Relaxed structures from a DFT study of a neutral Sn atom on Si's site in clean Si(001)-2×1, with its top layer of Sb

They can include metastable forms and reference structures, such as a clean host or a free molecule. Learned potentials proposed many of the starting structures, and made any amorphous part.

A slab (H32Sb16Si207Sn), relaxed in r2SCAN+rVV10 with the first 64 atoms held:
256
Lattice="15.3748 0 0 0 15.3748 0 0 0 32.5" pbc="T T F"
H 1.133 1.922 6
H 2.711 1.922 6
H 4.977 1.922 6
H 6.554 1.922 6
H 8.82 1.922 6
H 10.398 1.922 6
H 12.664 1.922 6
H 14.242 1.922 6
H 1.133 5.766 6
H 2.711 5.766 6
H 4.977 5.766 6
H 6.554 5.766 6
H 8.82 5.766 6
H 10.398 5.766 6
H 12.664 5.766 6
H 14.242 5.766 6
H 1.133 9.609 6
H 2.711 9.609 6
H 4.977 9.609 6
H 6.554 9.609 6
H 8.82 9.609 6
H 10.398 9.609 6
H 12.664 9.609 6
H 14.242 9.609 6
H 1.133 13.453 6
H 2.711 13.453 6
H 4.977 13.453 6
H 6.554 13.453 6
H 8.82 13.453 6
H 10.398 13.453 6
H 12.664 13.453 6
H 14.242 13.453 6
Si 0 1.922 6.968
Si 3.844 1.922 6.968
Si 7.687 1.922 6.968
Si 11.531 1.922 6.968
Si 0 5.766 6.968
Si 3.844 5.766 6.968
Si 7.687 5.766 6.968
Si 11.531 5.766 6.968
Si 0 9.609 6.968
Si 3.844 9.609 6.968
Si 7.687 9.609 6.968
Si 11.531 9.609 6.968
Si 0 13.453 6.968
Si 3.844 13.453 6.968
Si 7.687 13.453 6.968
Si 11.531 13.453 6.968
Si 0 0 8.327
Si 3.844 0 8.327
Si 7.687 0 8.327
Si 11.531 0 8.327
Si 0 3.844 8.327
Si 3.844 3.844 8.327
Si 7.687 3.844 8.327
Si 11.531 3.844 8.327
Si 0 7.687 8.327
Si 3.844 7.687 8.327
Si 7.687 7.687 8.327
Si 11.531 7.687 8.327
Si 0 11.531 8.327
Si 3.844 11.531 8.327
Si 7.687 11.531 8.327
Si 11.531 11.531 8.327
Si 1.922 0 9.684
Si 5.765 0 9.69
Si 9.61 0 9.684
Si 13.453 0 9.69
Si 1.922 3.844 9.685
Si 5.757 3.83 9.678
Si 9.618 3.83 9.672
Si 13.453 3.844 9.691
Si 1.922 7.687 9.686
Si 5.767 7.687 9.69
Si 9.608 7.687 9.684
Si 13.453 7.687 9.691
Si 1.922 11.531 9.685
Si 5.757 11.545 9.678
Si 9.618 11.545 9.672
Si 13.453 11.531 9.691
Si 1.921 1.922 11.043
Si 9.61 1.918 11.045
Si 5.746 5.745 11.028
Si 9.629 5.745 11.017
Si 1.922 5.765 11.045
Si 1.922 9.609 11.045
Si 5.746 9.629 11.028
Si 9.629 9.63 11.017
Si 1.921 13.453 11.043
Si 9.61 13.456 11.045
Si 5.765 1.918 11.056
Si 13.453 1.922 11.053
Si 13.453 5.766 11.056
Si 13.452 9.609 11.056
Si 5.765 13.456 11.056
Si 13.454 13.453 11.053
Si 7.694 5.631 12.317
Si 7.694 9.743 12.317
Si 0.006 1.922 12.41
Si 3.836 1.921 12.41
Si 7.694 1.901 12.413
Si 11.526 1.921 12.41
Si 0.006 5.766 12.412
Si 3.836 5.763 12.414
Si 11.525 5.764 12.415
Si 0.006 9.609 12.412
Si 3.836 9.612 12.414
Si 11.525 9.611 12.415
Si 0.006 13.453 12.41
Si 3.836 13.454 12.41
Si 7.694 13.473 12.413
Si 11.526 13.454 12.41
Si 0.009 0 13.772
Si 3.833 0 13.773
Si 7.697 0 13.779
Si 11.522 0 13.773
Si 0.01 3.843 13.772
Si 3.831 3.841 13.773
Si 7.697 3.807 13.774
Si 11.525 3.841 13.773
Si 0.009 7.687 13.774
Si 3.794 7.687 13.776
Sn 7.7 7.687 13.786
Si 11.559 7.687 13.779
Si 0.01 11.532 13.772
Si 3.831 11.534 13.773
Si 11.525 11.534 13.773
Si 7.697 11.568 13.774
Si 5.763 0 15.117
Si 13.454 0 15.114
Si 5.762 3.845 15.113
Si 13.455 3.843 15.115
Si 13.473 7.687 15.12
Si 5.762 11.53 15.113
Si 13.455 11.532 15.115
Si 1.921 0 15.155
Si 9.612 0 15.157
Si 1.92 3.843 15.156
Si 9.614 3.844 15.154
Si 1.901 7.687 15.16
Si 5.623 7.687 15.22
Si 1.92 11.532 15.156
Si 9.614 11.53 15.154
Si 9.752 7.687 15.266
Si 1.921 1.921 16.526
Si 5.763 1.923 16.468
Si 9.612 1.923 16.526
Si 13.454 1.921 16.468
Si 5.74 5.743 16.503
Si 1.92 5.762 16.529
Si 13.455 5.762 16.472
Si 1.92 9.612 16.529
Si 5.74 9.632 16.503
Si 13.455 9.613 16.472
Si 1.921 13.454 16.526
Si 5.763 13.451 16.469
Si 9.612 13.452 16.526
Si 13.454 13.454 16.468
Si 9.636 5.742 16.563
Si 9.637 9.633 16.563
Si 3.872 1.921 17.86
Si 7.657 1.923 17.855
Si 11.565 1.921 17.86
Si 15.344 1.922 17.859
Si 3.856 5.748 17.885
Si 11.581 5.747 17.886
Si 7.657 5.767 17.86
Si 15.344 5.761 17.862
Si 3.857 9.627 17.885
Si 7.657 9.609 17.86
Si 11.582 9.628 17.886
Si 15.344 9.613 17.862
Si 3.871 13.453 17.86
Si 7.657 13.452 17.855
Si 11.565 13.454 17.86
Si 15.344 13.453 17.859
Si 3.885 0 19.219
Si 7.646 0 19.214
Si 11.576 0 19.22
Si 15.332 0 19.219
Si 3.874 3.83 19.238
Si 7.645 3.843 19.22
Si 11.587 3.83 19.239
Si 15.331 3.84 19.225
Si 3.883 7.688 19.223
Si 7.646 7.688 19.22
Si 11.58 7.688 19.225
Si 15.333 7.687 19.218
Si 3.874 11.545 19.238
Si 7.645 11.532 19.219
Si 11.587 11.545 19.239
Si 15.331 11.535 19.225
Si 1.921 0 20.493
Si 9.609 0 20.488
Si 1.913 3.835 20.507
Si 9.611 3.841 20.493
Si 1.919 7.687 20.495
Si 9.611 7.687 20.49
Si 1.913 11.54 20.507
Si 9.611 11.534 20.493
Si 5.767 0 20.661
Si 13.456 0 20.667
Si 5.765 3.841 20.665
Si 13.461 3.835 20.68
Si 5.766 7.688 20.663
Si 13.458 7.688 20.668
Si 5.765 11.534 20.665
Si 13.461 11.54 20.68
Si 1.916 1.914 21.83
Si 9.608 1.919 21.818
Si 1.919 5.765 21.821
Si 9.61 5.765 21.816
Si 1.919 9.609 21.821
Si 9.61 9.609 21.816
Si 1.916 13.461 21.83
Si 9.609 13.455 21.818
Si 5.767 1.92 22.058
Si 13.459 1.915 22.072
Si 5.766 5.765 22.057
Si 13.456 5.765 22.063
Si 5.766 9.61 22.057
Si 13.456 9.61 22.063
Si 5.767 13.455 22.058
Si 13.459 13.461 22.072
Si 0.113 1.914 23.299
Si 3.735 1.917 23.282
Si 7.798 1.921 23.28
Si 11.418 1.916 23.282
Si 0.113 5.765 23.287
Si 3.734 5.767 23.279
Si 7.799 5.765 23.277
Si 11.42 5.767 23.279
Si 0.112 9.61 23.287
Si 3.733 9.607 23.279
Si 7.799 9.611 23.277
Si 11.42 9.607 23.279
Si 0.113 13.462 23.299
Si 3.735 13.457 23.282
Si 7.799 13.454 23.281
Si 11.419 13.458 23.281
Sb 0.452 0.001 24.99
Sb 3.404 0 24.974
Sb 8.124 0 24.966
Sb 11.073 0 24.971
Sb 0.457 3.844 24.972
Sb 3.41 3.844 24.962
Sb 8.139 3.844 24.963
Sb 11.091 3.843 24.961
Sb 0.445 7.688 24.97
Sb 3.395 7.687 24.966
Sb 8.127 7.688 24.961
Sb 11.077 7.687 24.965
Sb 0.457 11.53 24.971
Sb 3.409 11.531 24.962
Sb 8.141 11.531 24.963
Sb 11.092 11.531 24.961
